Relaxed structures: Fd-3m MgAl2O4(100) on R-3m CuGaO2(01-12)

1 cell of MgAl2O4(100) on 2 of CuGaO2(01-12), with [01-1] along [2-1-10]; the film is strained by +4.8% and +3.9% in the plane and −5.0% along its normal. The learned potential PET-MAD placed the film on the substrate, for up to three pairs of terminations. DFT then relaxed up to 6 Å on each side of the interface, with the rest of the substrate held and the rest of the film rigid, and the same atoms of each slab alone.

The interface (18 Al, 18 Cu, 18 Ga, 9 Mg and 72 O atoms), relaxed in r2SCAN+rVV10:
135
Lattice="5.92 0 0 0 5.9763 0 0 0 53.76" pbc="T T F"
O 2.959 1.851 7.096
O 5.919 1.851 7.096
Cu 0.001 0.082 7.666
Cu 2.961 0.082 7.666
Ga 1.479 2.864 7.683
Ga 4.439 2.864 7.683
O 0.001 4.229 8.05
O 2.961 4.229 8.05
O 1.481 2.615 9.6
O 4.441 2.615 9.6
Ga 0 3.848 10.035
Ga 2.96 3.848 10.035
Cu 1.483 0.838 10.101
Cu 4.442 0.838 10.101
O 1.481 5.037 10.574
O 4.441 5.037 10.574
O 0 3.352 11.973
O 2.96 3.352 11.973
Cu 0 1.578 12.502
Cu 2.96 1.578 12.502
Ga 1.48 4.566 12.502
Ga 4.44 4.566 12.502
O 0 5.78 13.032
O 2.96 5.78 13.032
O 1.48 4.085 14.429
O 4.44 4.085 14.429
Cu 1.48 2.311 14.959
Cu 4.44 2.311 14.959
Ga 0 5.299 14.959
Ga 2.96 5.299 14.959
O 1.48 0.537 15.488
O 4.44 0.537 15.488
O 0 4.818 16.886
O 2.96 4.818 16.886
Ga 1.48 0.056 17.415
Ga 4.44 0.056 17.415
Cu 0 3.044 17.415
Cu 2.96 3.044 17.415
O 0 1.27 17.945
O 2.96 1.27 17.945
O 1.48 5.551 19.342
O 4.44 5.551 19.342
Ga 0 0.789 19.872
Ga 2.96 0.789 19.872
Cu 1.48 3.777 19.872
Cu 4.44 3.777 19.872
O 1.48 2.003 20.401
O 4.44 2.003 20.401
O 0 0.308 21.799
O 2.96 0.308 21.799
Ga 1.48 1.522 22.328
Ga 4.44 1.522 22.328
Cu 0 4.51 22.328
Cu 2.96 4.51 22.328
O 2.96 2.74 22.846
O 0 2.741 22.861
O 1.479 1.039 24.238
O 4.441 1.039 24.238
Ga 2.96 2.261 24.75
Ga 0 2.255 24.791
Cu 1.477 5.244 24.798
Cu 4.444 5.244 24.799
O 1.486 3.466 25.336
O 4.434 3.466 25.336
O 2.96 1.711 26.633
O 0 1.741 26.675
Cu 2.96 5.884 27.059
Ga 1.551 2.893 27.248
Ga 4.369 2.893 27.248
Cu 0.001 5.917 27.177
O 2.96 4.201 27.82
O 0.001 4.168 27.855
O 1.45 2.257 29.063
O 4.471 2.258 29.064
Al 0 3.167 29.314
Mg 2.96 4.558 29.828
O 2.96 0.377 30.845
O 0 0.622 30.873
Al 1.523 1.699 30.876
Al 4.397 1.699 30.876
O 2.96 3.042 31.04
O 0.001 3.24 31.021
Mg 0 4.95 31.953
Al 2.961 0.235 32.85
O 1.704 1.705 32.772
O 4.218 1.705 32.772
Al 2.96 3.235 32.857
O 1.692 4.756 32.904
O 4.229 4.754 32.905
Mg 0.001 1.763 33.774
O 2.965 0.051 34.723
O 2.956 3.457 34.721
O 0.005 0.051 34.815
O 5.916 3.457 34.815
Al 1.481 4.742 34.767
Al 4.44 4.742 34.769
Mg 2.96 1.754 35.715
O 1.276 4.737 36.64
O 4.644 4.745 36.642
Al 0 0.26 36.683
O 1.276 1.75 36.726
O 4.644 1.757 36.724
Al 5.919 3.248 36.684
Mg 2.959 4.742 37.653
O 2.956 0.468 38.646
O 5.916 0.468 38.551
Al 1.48 1.753 38.599
Al 4.441 1.753 38.597
O 0.005 3.039 38.553
O 2.965 3.039 38.645
Mg 0 4.742 39.545
Al 2.959 0.26 40.514
O 4.236 1.749 40.47
O 1.684 1.757 40.472
Al 2.96 3.248 40.513
O 1.684 4.745 40.555
O 4.236 4.738 40.556
Mg 5.915 1.695 41.472
O 2.956 0.056 42.398
O 0.089 3.437 42.38
O 2.946 3.456 42.367
Al 4.448 4.718 42.41
O 5.919 0.019 42.529
Al 1.508 4.763 42.458
Mg 2.8 1.773 43.376
Al 0.063 3.171 44.17
O 4.693 4.577 44.216
O 4.57 1.895 44.326
O 1.301 4.684 44.44
Al 5.841 0.167 44.469
O 1.114 1.677 44.47
Mg 3.297 4.652 45.601
Al 4.12 1.752 46.047
O 4.676 0.148 46.155
O 3.416 3.104 46.675

The strained slab of Fd-3m MgAl2O4(100) alone (18 Al, 9 Mg and 36 O atoms), relaxed in r2SCAN+rVV10:
63
Lattice="5.92 0 0 0 5.9763 0 0 0 32" pbc="T T F"
O 1.292 3.599 6.781
O 4.333 2.442 7.566
Al 5.899 3.085 7.636
Mg 2.852 3.698 7.781
O 5.863 0.601 9.367
Al 4.308 1.67 9.395
O 0.14 3.088 9.387
O 2.862 0.473 9.487
O 2.827 2.986 9.567
Al 1.406 1.661 9.706
Mg 0.025 4.841 10.366
O 4.214 1.754 11.308
Al 2.969 0.212 11.381
Al 2.953 3.259 11.396
O 4.252 4.734 11.423
O 1.661 1.717 11.474
O 1.673 4.742 11.454
Mg 5.858 1.749 12.402
O 2.966 0.043 13.271
O 2.957 3.449 13.27
Al 1.482 4.734 13.316
Al 4.441 4.734 13.318
O 0.006 0.043 13.364
O 5.917 3.449 13.364
Mg 2.961 1.746 14.264
Al 0.001 0.252 15.232
Al 0 3.241 15.233
O 1.277 4.73 15.189
O 4.645 4.738 15.191
O 1.277 1.742 15.275
O 4.644 1.75 15.273
Mg 2.96 4.734 16.201
O 5.917 0.461 17.1
Al 1.481 1.746 17.148
Al 4.442 1.746 17.146
O 0.006 3.031 17.102
O 2.957 0.461 17.194
O 2.966 3.031 17.194
Mg 0.001 4.735 18.094
O 1.685 1.75 19.021
O 4.237 1.741 19.019
Al 2.96 0.253 19.063
Al 2.961 3.24 19.062
O 1.685 4.738 19.103
O 4.237 4.73 19.105
Mg 5.916 1.688 20.021
O 2.957 0.049 20.947
O 0.09 3.429 20.929
O 2.947 3.448 20.916
Al 4.449 4.711 20.959
Al 1.509 4.755 21.006
O -0.001 0.012 21.078
Mg 2.801 1.765 21.925
Al 0.064 3.164 22.719
O 4.694 4.57 22.765
O 4.571 1.887 22.875
Al 5.842 0.159 23.018
O 1.115 1.669 23.019
O 1.302 4.676 22.989
Mg 3.298 4.645 24.149
Al 4.121 1.744 24.596
O 4.677 0.141 24.704
O 3.417 3.097 25.224
